Relaxed structures: FePt6Cu

In FePt6Cu, every Cu atom was replaced by Ni, Pd, Ag or Au. Each began in the structure of FePt6Cu, and the atoms and the lattice relaxed within its symmetry.

FePt6Au (I4/mmm), held on the lattice of FePt6Cu, spin-polarized, relaxed in PBEsol (VASP):
{"group": "I4/mmm", "cell": {"a": 5.44, "c": 7.678}, "sites": [["Au", "2b", 0, 0, 0.5], ["Fe", "2a", 0, 0, 0], ["Pt", "4c", 0, 0.5, 0], ["Pt", "8f", 0.25, 0.25, 0.25]]}
